Relaxed structures from a DFT study of these cases:
- Co(CO)3(NO) adsorbed on methylated amorphous SiO2 (a model of SiOCH), with 2.8 Si-CH3 and 1.4 OH per nm²
- the reaction Co(CO)3(NO) → Co(CO)2(NO)* + CO on methylated amorphous SiO2 (a model of SiOCH), with 2.8 Si-CH3 and 1.4 OH per nm²

They can include metastable forms and reference structures, such as a clean host or a free molecule. Learned potentials proposed many of the starting structures, and made any amorphous part.

A slab (C7CoH20NO60Si29), relaxed in r2SCAN+rVV10 with the first 34 atoms held:
118
Lattice="12.0481 0 0 -0.1842 12.0409 0 0 0 30" pbc="T T F"
H 6.495 8.504 6
H 1.397 2.37 6.221
H 5.891 4.253 6.189
H 11.44 11.547 6.236
O 0.269 11.59 6.618
O 0.771 2.226 6.933
O 8.161 3.645 7.092
H 10.634 4.226 7.212
Si 6.606 3.958 7.436
Si 6.571 8.685 7.449
Si 0.771 0.764 7.654
O 7.192 10.182 7.744
H 2.94 4.14 7.884
Si 9.444 3.98 8.027
O 5.941 2.668 8.148
O 7.549 7.546 8.092
O 5.076 8.57 8.086
O 2.237 0.405 8.21
O 6.488 5.182 8.481
O 9.145 0.083 8.704
O 11.695 0.874 8.784
O 9.067 5.368 8.81
O 3.884 10.753 8.875
O 9.703 2.679 8.951
Si 7.654 6.183 8.968
Si 7.948 10.878 9
Si 3.326 0.06 9.346
Si 10.2 1.178 9.301
Si 4.285 9.267 9.312
O 8.806 9.659 9.647
O 2.968 8.441 9.835
O 6.863 11.426 10.101
O 5.329 9.28 10.562
O 2.308 11.819 10.685
Si 3.011 4.299 9.331
O 3.007 5.894 9.469
O 4.473 1.164 9.662
Si 5.364 2.516 9.669
O 4.38 3.746 9.989
O 1.797 3.599 10.149
O 7.308 6.463 10.517
Si 2.848 7.024 10.581
O 6.534 2.631 10.807
O 10.325 1.09 10.904
Si 9.204 9.482 11.212
O 1.407 6.797 11.295
O 11.723 3.266 11.542
O 10.683 10.026 11.481
O 4.136 7.031 11.581
Si 1.295 3.318 11.666
O 9.019 7.97 11.72
Si 7.095 11.469 11.713
Si 10.464 2.338 11.927
O 9.036 3.158 11.87
Si 4.969 8.399 11.916
Si 7.574 2.416 12.035
Si 7.676 7.091 11.953
Si 2.005 0.295 12.132
O 7.93 0.851 12.058
O 8.182 10.357 12.096
O 1.958 1.927 12.205
O 0.317 11.827 12.339
O 6.409 7.965 12.517
O 1.686 4.576 12.642
O 5.865 11.264 12.741
Si 1.159 6.122 12.757
Si 11.436 10.6 12.788
O 3.974 9.249 12.862
O 8.007 5.967 13.038
O 0.274 9.351 13.296
O 2.737 11.621 13.265
O 10.758 1.822 13.416
O 11.7 6.128 13.362
O 7.061 2.759 13.535
H 9.216 3.889 13.739
O 1.934 7.17 13.746
O 10.405 11.233 13.89
Si 3.355 10.278 13.953
Si 1.136 8.475 14.355
Si 5.97 11.24 14.404
Si 10.316 0.699 14.491
O 9.166 4.272 14.624
Si 8.504 5.768 14.579
H 7.066 9.11 14.696
H 8.281 10.379 14.717
O 8.765 1.008 14.813
O 6.219 0.723 14.928
Si 7.372 1.864 14.902
O 3.393 2.486 14.913
Si 11.308 6.473 14.945
O 2.267 9.501 14.882
O 4.536 10.707 14.945
O 9.716 6.797 14.969
C 7.278 10.122 15.043
H 6.234 5.447 15.432
O 0.064 7.849 15.392
C 7.098 6.044 15.727
H 6.806 7.096 15.691
O 11.21 0.911 15.819
H 11.446 4.154 15.764
C 3.351 1.876 15.874
H 0.899 5.056 16.047
C 11.856 5.118 16.061
H 7.245 10.126 16.136
H 11.558 0.136 16.266
C 7.23 2.763 16.493
H 6.299 3.329 16.552
H 8.067 3.428 16.682
H 7.352 5.807 16.761
H 11.554 5.321 17.092
O 0.876 11.191 17.191
H 7.206 2.005 17.28
C 1.77 11.906 17.26
Co 3.346 0.948 17.403
N 4.766 0.199 17.716
O 5.571 11.679 17.892
C 2.758 2.166 18.566
O 2.398 2.943 19.321
